Relaxed structures: I4mm BaSrTi2O6(110) [perovskite (100)] on I41/a SrMoO4(001)

1 cell of BaSrTi2O6(110) on 1 of SrMoO4(001), with [1-11] along [100]; the film is strained by −3.3% and −3.8% in the plane and +2.7% along its normal. The learned potential PET-MAD placed the film on the substrate, for up to three pairs of terminations. DFT then relaxed up to 6 Å on each side of the interface, with the rest of the substrate held and the rest of the film rigid, and the same atoms of each slab alone.

The interface (5 Ba, 7 Mo, 58 O, 12 Sr and 10 Ti atoms), relaxed in r2SCAN+rVV10:
92
Lattice="5.3917 0 0 0 5.3917 0 0 0 53.76" pbc="T T F"
O 4.553 1.185 6.922
O 0.833 4.214 6.92
Mo 5.388 0.002 7.909
Sr 2.691 2.696 7.889
O 1.288 0.849 8.83
O 4.1 4.542 8.829
O 4.12 1.903 9.848
O 1.27 3.488 9.849
Sr 2.694 0 10.815
Mo 5.391 2.695 10.807
O 0.76 1.437 11.795
O 4.63 3.954 11.794
O 3.457 1.424 12.816
O 1.934 3.968 12.816
Sr 0 0 13.796
Mo 2.696 2.696 13.796
O 1.424 1.934 14.776
O 3.968 3.457 14.776
O 3.968 0.761 15.789
O 1.424 4.63 15.789
Mo 2.696 0 16.769
Sr 0 2.696 16.769
O 1.934 1.272 17.749
O 3.457 4.12 17.749
O 4.63 1.272 18.762
O 0.761 4.12 18.762
Mo 0 0 19.742
Sr 2.696 2.696 19.742
O 1.272 0.761 20.723
O 4.12 4.63 20.723
O 4.147 1.926 21.743
O 1.247 3.463 21.748
Mo 5.391 2.695 22.746
Sr 2.693 5.389 22.699
O 0.82 1.447 23.714
O 4.583 3.955 23.708
O 3.566 1.432 24.621
O 1.843 3.972 24.666
Mo 2.71 2.69 25.545
Sr 5.388 0.006 25.746
O 1.569 1.814 26.562
O 3.889 3.519 26.561
O 5.348 0.037 28.241
O 2.654 5.322 28.619
Ti 1.421 1.296 28.698
Ti 4.107 3.969 28.696
O 0.077 2.739 28.777
O 2.728 2.665 28.831
O 1.341 1.175 30.633
Ba 4.086 1.309 30.609
Sr 1.418 3.975 30.594
O 4.148 4.091 30.641
O 2.68 2.711 32.571
O 2.807 0.016 32.717
Ti 1.394 1.279 32.673
O 5.387 2.595 32.674
Ti 4.101 3.994 32.668
O 0.094 5.299 32.696
O 1.399 1.299 34.678
Sr 4.1 1.279 34.677
Ba 1.402 3.982 34.677
O 4.099 3.975 34.678
Ti 1.398 1.275 36.701
O 2.752 2.649 36.711
O 0.074 2.662 36.717
Ti 4.094 3.971 36.701
O 0.056 5.344 36.695
O 2.768 5.356 36.692
O 1.403 1.28 38.728
Ba 4.098 1.286 38.727
Sr 1.404 3.975 38.727
O 4.095 3.995 38.728
O 2.752 2.648 40.745
O 0.072 2.66 40.742
Ti 1.398 1.276 40.751
Ti 4.094 3.971 40.751
O 0.056 5.345 40.761
O 2.77 5.358 40.767
Sr 4.095 1.284 42.74
Ba 1.403 3.985 42.742
O 1.403 1.297 42.758
O 4.101 3.979 42.758
Ti 1.402 1.286 44.828
O 0.062 2.644 44.811
O 2.761 2.631 44.809
Ti 4.099 3.981 44.828
O 0.049 5.343 44.805
O 2.754 5.336 44.806
Sr 1.402 3.986 46.551
O 1.405 1.289 46.778
Ba 4.098 1.29 46.846
O 4.102 3.987 46.779

The strained slab of I4mm BaSrTi2O6(110) [perovskite (100)] alone (5 Ba, 30 O, 5 Sr and 10 Ti atoms), relaxed in r2SCAN+rVV10:
50
Lattice="5.3917 0 0 0 5.3917 0 0 0 32" pbc="T T F"
O 0.087 2.649 6.907
O 2.76 2.627 6.887
O 0.069 5.318 6.889
O 2.743 5.305 6.899
Ti 1.387 1.28 7.015
Ti 4.081 3.977 7.015
Sr 1.396 3.975 8.773
O 1.402 1.276 8.912
Ba 4.095 1.28 8.858
O 4.095 3.978 8.911
O 2.658 2.72 10.889
O 0.137 5.24 10.897
O 2.84 0.029 10.993
Ti 1.401 1.278 10.954
O 5.352 2.54 10.981
Ti 4.096 3.971 10.954
O 1.396 1.292 12.952
Sr 4.097 1.272 12.952
Ba 1.399 3.975 12.951
O 4.096 3.968 12.953
Ti 1.395 1.268 14.975
O 2.748 2.641 14.985
O 0.071 2.655 14.991
Ti 4.09 3.964 14.976
O 0.053 5.336 14.969
O 2.764 5.349 14.966
O 1.4 1.272 17.003
Ba 4.095 1.279 17.001
Sr 1.401 3.968 17.002
O 4.092 3.988 17.003
Ti 1.395 1.268 19.026
O 2.749 2.641 19.019
O 0.069 2.653 19.016
Ti 4.09 3.964 19.026
O 0.053 5.337 19.035
O 2.767 5.351 19.041
O 1.4 1.289 21.032
Sr 4.092 1.276 21.015
Ba 1.399 3.978 21.016
O 4.097 3.972 21.032
Ti 1.399 1.279 23.102
O 0.058 2.636 23.086
O 2.758 2.624 23.083
Ti 4.096 3.973 23.103
O 0.046 5.336 23.079
O 2.751 5.329 23.081
Sr 1.398 3.978 24.825
O 1.401 1.282 25.053
Ba 4.095 1.282 25.121
O 4.099 3.979 25.053

The interface (5 Ba, 7 Mo, 58 O, 12 Sr and 10 Ti atoms), relaxed in r2SCAN+rVV10:
92
Lattice="5.3917 0 0 0 5.3917 0 0 0 53.76" pbc="T T F"
O 4.553 1.185 6.768
O 0.833 4.214 6.765
Sr 2.691 2.696 7.735
Mo 5.388 0.002 7.754
O 1.288 0.849 8.676
O 4.1 4.542 8.674
O 4.12 1.903 9.693
O 1.27 3.488 9.694
Sr 2.694 0 10.661
Mo 5.391 2.695 10.652
O 0.76 1.437 11.64
O 4.63 3.954 11.64
O 3.457 1.424 12.662
O 1.934 3.968 12.662
Sr 0 0 13.642
Mo 2.696 2.696 13.642
O 1.424 1.934 14.622
O 3.968 3.457 14.622
O 3.968 0.761 15.635
O 1.424 4.63 15.635
Mo 2.696 0 16.615
Sr 0 2.696 16.615
O 1.934 1.272 17.595
O 3.457 4.12 17.595
O 4.63 1.272 18.608
O 0.761 4.12 18.608
Mo 0 0 19.588
Sr 2.696 2.696 19.588
O 1.272 0.761 20.568
O 4.12 4.63 20.568
O 4.135 1.936 21.594
O 1.245 3.466 21.627
Sr 2.669 0.012 22.559
Mo 5.365 2.715 22.608
O 0.812 1.505 23.602
O 4.595 4 23.575
O 3.559 1.467 24.395
O 1.91 4.13 24.695
Mo 2.757 2.714 25.391
Sr 5.318 0.083 25.674
O 1.61 1.818 26.369
O 4.057 3.335 26.413
O 5.128 0.247 28.397
Ba 2.435 0.314 28.606
O 2.363 3.047 28.751
Sr 5.118 2.982 28.773
O 1.094 1.597 30.645
O 3.805 1.675 30.58
Ti 2.408 3.004 30.58
Ti 5.109 0.295 30.675
O 1.02 4.33 30.656
O 3.731 4.394 30.652
Sr 2.397 0.303 32.688
O 5.083 0.309 32.653
O 2.414 2.992 32.715
Ba 5.099 2.997 32.685
Ti 5.084 0.306 34.694
O 1.077 1.632 34.685
O 3.762 1.648 34.704
Ti 2.388 3.002 34.694
O 1.065 4.344 34.688
O 3.775 4.326 34.71
Ba 2.399 0.302 36.72
O 5.108 0.305 36.721
O 2.392 2.997 36.721
Sr 5.088 2.996 36.72
Ti 5.084 0.306 38.744
O 3.761 1.648 38.738
Ti 2.388 3.002 38.744
O 3.773 4.328 38.735
O 1.079 1.63 38.76
O 1.066 4.344 38.754
Sr 2.392 0.3 40.77
O 5.088 0.301 40.771
O 2.412 3 40.771
Ba 5.095 2.998 40.77
Ti 5.086 0.303 42.76
O 1.059 1.649 42.778
O 3.747 1.638 42.783
Ti 2.392 2.999 42.76
O 3.768 4.331 42.797
O 1.073 4.356 42.772
Ba 2.402 0.303 44.849
O 5.105 0.3 44.806
O 2.397 2.994 44.806
Sr 5.092 3.004 44.915
Ti 5.092 0.314 46.698
Ti 2.393 3.009 46.698
O 1.057 1.643 46.841
O 3.771 1.65 46.827
O 1.048 4.319 46.832
O 3.771 4.321 46.829

The strained slab of I4mm BaSrTi2O6(110) [perovskite (100)] alone (5 Ba, 30 O, 5 Sr and 10 Ti atoms), relaxed in r2SCAN+rVV10:
50
Lattice="5.3917 0 0 0 5.3917 0 0 0 32" pbc="T T F"
Ba 2.336 0.344 6.872
O 5.033 0.343 6.94
O 2.332 3.039 6.94
Sr 5.032 3.04 7.166
Ti 5.03 0.343 8.892
O 3.634 1.642 8.921
O 0.947 1.732 8.914
Ti 2.336 3.04 8.893
O 3.726 4.344 8.907
O 1.037 4.437 8.926
Sr 2.33 0.346 10.981
O 5.023 0.342 10.961
O 2.342 3.042 10.96
Ba 5.031 3.04 10.98
Ti 5.017 0.349 12.972
O 1.01 1.675 12.963
O 3.695 1.691 12.982
Ti 2.321 3.045 12.972
O 0.998 4.387 12.966
O 3.708 4.369 12.988
Ba 2.332 0.344 14.998
O 5.041 0.347 14.999
O 2.325 3.039 14.999
Sr 5.021 3.039 14.998
Ti 5.017 0.349 17.022
O 1.012 1.673 17.038
O 3.694 1.691 17.016
Ti 2.321 3.045 17.022
O 0.999 4.387 17.032
O 3.706 4.371 17.013
Sr 2.325 0.343 19.048
O 5.021 0.344 19.049
O 2.345 3.043 19.049
Ba 5.028 3.04 19.048
Ti 5.019 0.346 21.038
Ti 2.325 3.042 21.038
O 1.006 4.398 21.05
O 0.992 1.692 21.056
O 3.68 1.681 21.061
O 3.701 4.374 21.075
Ba 2.335 0.346 23.127
O 5.038 0.343 23.084
O 2.33 3.037 23.084
Sr 5.025 3.046 23.193
Ti 5.025 0.357 24.976
Ti 2.327 3.052 24.976
O 0.99 1.686 25.119
O 3.704 1.693 25.105
O 0.981 4.362 25.11
O 3.704 4.363 25.107
